Relaxed surfaces of Al13Ni12Cu2Ge2 (P-3m1)

Miller indices refer to the conventional cell with roughly a = 4.1 Å, c = 24.9 Å. A slab's termination, or an adsorbate's site, needn't be the most stable one. Unless it was free, the lattice is the bulk crystal's, which may come from another functional.

A (0001) slab with Cl added as an adsorbate (Al39ClCu6Ge6Ni36), relaxed in r2SCAN with the first 45 atoms held:
88
Lattice="0 7.0512 0 -6.1065 3.5256 0 0 0 37.4257" pbc="T T F"
Ge -4.071 2.35 5.841
Ge 0 2.35 5.841
Ge -2.036 5.876 5.841
Cu -2.036 1.175 6.671
Cu -4.071 4.701 6.671
Cu 0 4.701 6.671
Al 0 0 7.521
Al -2.036 3.526 7.521
Al -4.071 7.051 7.521
Ni -4.071 2.35 8.422
Ni 0 2.35 8.422
Ni -2.036 5.876 8.422
Al -2.036 1.175 9.238
Al -4.071 4.701 9.238
Al 0 4.701 9.238
Ni 0 0 10.011
Ni -2.036 3.526 10.011
Ni -4.071 7.051 10.011
Al -4.071 2.35 10.879
Al 0 2.35 10.879
Al -2.036 5.876 10.879
Ni -2.036 1.175 11.703
Ni -4.071 4.701 11.703
Ni 0 4.701 11.703
Al 0 0 12.507
Al -2.036 3.526 12.507
Al -4.071 7.051 12.507
Ni -4.071 2.35 13.355
Ni 0 2.35 13.355
Ni -2.036 5.876 13.355
Al -2.036 1.175 14.164
Al -4.071 4.701 14.164
Al 0 4.701 14.164
Ni 0 0 14.983
Ni -2.036 3.526 14.983
Ni -4.071 7.051 14.983
Al -4.071 2.35 15.826
Al 0 2.35 15.826
Al -2.036 5.876 15.826
Ni -2.036 1.175 16.629
Ni -4.071 4.701 16.629
Ni 0 4.701 16.629
Al 0 0 17.463
Al -2.036 3.526 17.463
Al -4.071 7.051 17.463
Ni -0.003 2.352 18.298
Ni -2.032 5.878 18.298
Ni -4.071 9.398 18.298
Al -2.036 1.175 19.111
Al -4.071 4.701 19.103
Al 0 4.701 19.111
Ni 0 0 19.947
Ni -2.036 3.526 19.947
Ni -4.071 7.051 19.947
Al -0.001 2.351 20.766
Al -2.034 5.877 20.766
Al -4.071 9.4 20.766
Ni -2.036 1.175 21.594
Ni -4.071 4.701 21.565
Ni 0 4.701 21.594
Al -6.105 3.526 22.432
Al -2.037 3.526 22.432
Al -4.071 7.05 22.432
Ni -0.002 2.352 23.232
Ni -2.034 5.877 23.232
Ni -4.071 9.399 23.232
Al -4.071 4.701 24.03
Al -2.036 1.175 24.076
Al 0 4.701 24.076
Ni -6.1 3.53 24.925
Ni -2.042 3.53 24.925
Ni -4.071 7.043 24.925
Al -0.01 2.356 25.691
Al -2.026 5.882 25.691
Al -4.071 9.391 25.691
Ni -4.071 4.701 26.422
Ni -2.036 1.175 26.551
Ni 0 4.701 26.551
Al -2.022 3.518 27.423
Al -0.014 7.043 27.423
Al -4.071 7.067 27.423
Cu -0.007 2.355 28.242
Cu -2.028 5.88 28.242
Cu -4.071 9.393 28.242
Ge -4.071 4.701 28.961
Ge -2.036 1.175 29.127
Ge 0 4.701 29.127
Cl -4.071 4.701 31.148

A (0001) slab with Cl added as an adsorbate (Al39ClCu6Ge6Ni36), relaxed in r2SCAN with the first 45 atoms held:
88
Lattice="0 7.0512 0 -6.1065 3.5256 0 0 0 37.4257" pbc="T T F"
Ge -4.071 2.35 5.841
Ge 0 2.35 5.841
Ge -2.036 5.876 5.841
Cu -2.036 1.175 6.671
Cu -4.071 4.701 6.671
Cu 0 4.701 6.671
Al 0 0 7.521
Al -2.036 3.526 7.521
Al -4.071 7.051 7.521
Ni -4.071 2.35 8.422
Ni 0 2.35 8.422
Ni -2.036 5.876 8.422
Al -2.036 1.175 9.238
Al -4.071 4.701 9.238
Al 0 4.701 9.238
Ni 0 0 10.011
Ni -2.036 3.526 10.011
Ni -4.071 7.051 10.011
Al -4.071 2.35 10.879
Al 0 2.35 10.879
Al -2.036 5.876 10.879
Ni -2.036 1.175 11.703
Ni -4.071 4.701 11.703
Ni 0 4.701 11.703
Al 0 0 12.507
Al -2.036 3.526 12.507
Al -4.071 7.051 12.507
Ni -4.071 2.35 13.355
Ni 0 2.35 13.355
Ni -2.036 5.876 13.355
Al -2.036 1.175 14.164
Al -4.071 4.701 14.164
Al 0 4.701 14.164
Ni 0 0 14.983
Ni -2.036 3.526 14.983
Ni -4.071 7.051 14.983
Al -4.071 2.35 15.826
Al 0 2.35 15.826
Al -2.036 5.876 15.826
Ni -2.036 1.175 16.629
Ni -4.071 4.701 16.629
Ni 0 4.701 16.629
Al 0 0 17.463
Al -2.036 3.526 17.463
Al -4.071 7.051 17.463
Ni -4.078 2.354 18.301
Ni -6.104 5.878 18.302
Ni -2.036 5.873 18.302
Al -2.036 1.176 19.101
Al -4.071 4.702 19.11
Al -0.001 4.7 19.11
Ni -6.106 3.525 19.94
Ni -2.036 3.526 19.944
Ni -4.071 7.051 19.944
Al -4.074 2.352 20.765
Al -6.105 5.878 20.771
Al -2.037 5.873 20.771
Ni -2.037 1.176 21.563
Ni -4.07 4.697 21.594
Ni -6.103 8.227 21.594
Al -0.011 0.006 22.417
Al -2.036 3.521 22.425
Al -4.067 7.054 22.425
Ni -4.105 2.37 23.231
Ni -6.087 5.891 23.248
Ni -2.038 5.851 23.248
Al -2.042 1.179 24.013
Al -4.073 4.704 24.099
Al -0.004 4.7 24.099
Ni -0.005 0.003 24.882
Ni -2.051 3.52 24.899
Ni -4.074 7.068 24.899
Al -4.084 2.358 25.714
Al -6.088 5.895 25.709
Al -2.042 5.85 25.709
Ni -2.028 1.171 26.381
Ni -4.08 4.67 26.661
Ni -6.084 8.25 26.661
Al -0.049 0.028 27.349
Al -2.049 3.451 27.37
Al -4.013 7.1 27.37
Cu -4.132 2.385 28.275
Cu -1.983 5.833 28.25
Cu -6.043 5.851 28.25
Ge -1.988 1.148 29.005
Ge -0.156 4.554 29.207
Ge -4.022 4.91 29.207
Cl -4.642 2.68 30.593
